Relaxed structures: Pm-3m TmAu(110) on P-4m2 InGaAs2(100) [zincblende (110)]

3 cells of TmAu(110) on 2 of InGaAs2(100), with [1-11] along [001]; the film is strained by −2.5% and −4.0% in the plane and +3.4% along its normal. The learned potential PET-MAD placed the film on the substrate, for up to three pairs of terminations. DFT then relaxed up to 6 Å on each side of the interface, with the rest of the substrate held and the rest of the film rigid, and the same atoms of each slab alone.

The interface (24 As, 15 Au, 12 Ga, 12 In and 15 Tm atoms), relaxed in r2SCAN+rVV10:
78
Lattice="0 5.929 0 -8.2574 0 0 0 0 50.4" pbc="T T F"
As -4.133 1.472 7.03
As -0.004 1.472 7.03
Ga -6.197 2.571 7.799
Ga -2.068 2.571 7.799
In -8.256 0.029 9.265
In -4.128 0.029 9.265
As -6.194 4.346 9.46
As -2.065 4.346 9.46
As -8.255 1.565 11.436
As -4.127 1.565 11.436
Ga -6.191 2.944 11.501
Ga -2.063 2.944 11.501
In -4.129 0 13.537
In 0 0 13.537
As -6.193 4.327 13.537
As -2.064 4.327 13.537
As -4.129 1.602 15.601
As 0 1.602 15.601
Ga -6.193 2.965 15.601
Ga -2.064 2.965 15.601
In -4.129 0 17.666
In 0 0 17.666
As -6.193 4.327 17.666
As -2.064 4.327 17.666
As -4.129 1.602 19.73
As 0 1.602 19.73
Ga -6.193 2.965 19.73
Ga -2.064 2.965 19.73
In -4.129 0 21.794
In 0 0 21.794
As -6.193 4.327 21.794
As -2.064 4.327 21.794
As -4.129 1.602 23.859
As 0 1.602 23.859
Ga -6.193 2.965 23.859
Ga -2.064 2.965 23.859
As -6.16 4.38 25.877
In -0.019 5.907 25.918
In -4.086 0.052 25.96
As -2.076 4.315 25.95
As -0.001 1.645 27.939
Ga -6.194 2.981 27.882
As -4.115 1.628 28.057
Ga -2.052 3.046 28.091
As -6.183 4.178 30.004
In -8.004 0.381 30.17
As -1.898 4.39 30.236
In -4.205 5.923 30.167
Tm -5.03 2.418 32.21
Tm -7.893 4.113 32.311
Tm -2.263 0.381 32.501
Au -7.732 1.222 32.821
Au -2.361 3.316 32.875
Au -5.067 5.404 32.948
Au -6.414 3.241 34.735
Au -0.895 5.247 34.929
Au -3.724 1.349 35.021
Tm -6.454 0.314 35.234
Tm -0.921 2.307 35.188
Tm -3.701 4.292 35.205
Tm -2.332 0.334 37.692
Au -7.837 1.322 37.692
Tm -5.084 2.31 37.692
Au -2.332 3.298 37.692
Tm -7.837 4.286 37.692
Au -5.084 5.274 37.692
Tm -6.467 0.333 40.281
Tm -0.962 2.309 40.281
Tm -3.714 4.286 40.281
Au -3.716 1.323 40.619
Au -6.469 3.299 40.619
Au -0.964 5.276 40.619
Au -7.846 1.322 42.733
Au -2.342 3.299 42.733
Au -5.094 5.275 42.733
Tm -2.34 0.336 43.153
Tm -5.092 2.312 43.153
Tm -7.845 4.288 43.153

The strained slab of Pm-3m TmAu(110) alone (15 Au and 15 Tm atoms), relaxed in r2SCAN+rVV10:
30
Lattice="0 5.929 0 -8.2574 0 0 0 0 24" pbc="T T F"
Tm -2.286 0.386 6.76
Tm -5.039 2.362 6.76
Tm -7.791 4.338 6.76
Au -7.791 1.374 7.119
Au -2.286 3.35 7.119
Au -5.039 5.326 7.119
Au -3.663 1.374 9.277
Au -6.416 3.351 9.277
Au -0.911 5.327 9.277
Tm -6.415 0.386 9.483
Tm -0.91 2.362 9.483
Tm -3.662 4.339 9.483
Tm -2.281 0.385 11.985
Au -7.786 1.373 11.985
Tm -5.034 2.361 11.985
Au -2.281 3.349 11.985
Tm -7.786 4.337 11.985
Au -5.034 5.325 11.985
Tm -6.416 0.384 14.574
Tm -0.911 2.36 14.574
Tm -3.664 4.337 14.574
Au -3.666 1.374 14.911
Au -6.418 3.35 14.911
Au -0.913 5.327 14.911
Au -7.796 1.373 17.026
Au -2.291 3.349 17.026
Au -5.043 5.326 17.026
Tm -2.289 0.387 17.446
Tm -5.042 2.363 17.446
Tm -7.794 4.339 17.446

The interface (24 As, 15 Au, 12 Ga, 12 In and 15 Tm atoms), relaxed in r2SCAN+rVV10:
78
Lattice="0 5.929 0 -8.2574 0 0 0 0 50.4" pbc="T T F"
As -6.199 4.101 7.141
As -2.07 4.101 7.141
In -4.135 5.509 7.779
In -0.006 5.509 7.779
Ga -6.192 2.978 9.341
Ga -2.063 2.978 9.341
As -4.128 1.605 9.388
As 0 1.605 9.388
As -6.192 4.307 11.456
As -2.064 4.307 11.456
In -8.256 5.923 11.48
In -4.128 5.923 11.48
As -4.129 1.602 13.529
As 0 1.602 13.529
Ga -6.193 2.965 13.529
Ga -2.064 2.965 13.529
In -4.129 0 15.593
In 0 0 15.593
As -6.193 4.327 15.593
As -2.064 4.327 15.593
As -4.129 1.602 17.657
As 0 1.602 17.657
Ga -6.193 2.965 17.657
Ga -2.064 2.965 17.657
In -4.129 0 19.722
In 0 0 19.722
As -6.193 4.327 19.722
As -2.064 4.327 19.722
As -4.129 1.602 21.786
As 0 1.602 21.786
Ga -6.193 2.965 21.786
Ga -2.064 2.965 21.786
In -4.129 0 23.85
In 0 0 23.85
As -6.193 4.327 23.85
As -2.064 4.327 23.85
As -4.119 1.623 25.91
Ga -6.206 2.952 25.911
Ga -2.042 2.975 25.902
As -0.001 1.577 25.96
In -4.127 5.921 27.941
As -2.061 4.312 27.964
As -6.21 4.352 27.964
In -0.025 0.039 28.098
As -4.087 1.482 30.1
Ga -2.149 3.105 30.145
Ga -6.018 3.298 30.159
As -8.202 1.598 30.262
Tm -3.078 5.419 32.082
Tm -5.933 1.262 32.268
Tm -0.293 3.511 32.36
Au -5.755 4.269 32.637
Au -0.437 0.496 32.771
Au -3.106 2.473 32.844
Au -4.426 0.332 34.646
Au -7.237 2.416 34.817
Au -1.769 4.445 34.85
Tm -1.747 1.445 35.112
Tm -4.509 3.362 35.103
Tm -7.217 5.381 35.066
Au -0.381 0.439 37.571
Tm -5.886 1.427 37.571
Au -3.134 2.416 37.571
Tm -0.381 3.404 37.571
Au -5.886 4.392 37.571
Tm -3.134 5.38 37.571
Tm -1.764 1.427 40.16
Tm -4.516 3.403 40.16
Tm -7.269 5.38 40.16
Au -4.518 0.44 40.498
Au -7.271 2.417 40.498
Au -1.766 4.393 40.498
Au -0.391 0.44 42.612
Au -3.144 2.416 42.612
Au -5.896 4.392 42.612
Tm -5.894 1.429 43.033
Tm -0.389 3.406 43.033
Tm -3.142 5.382 43.033
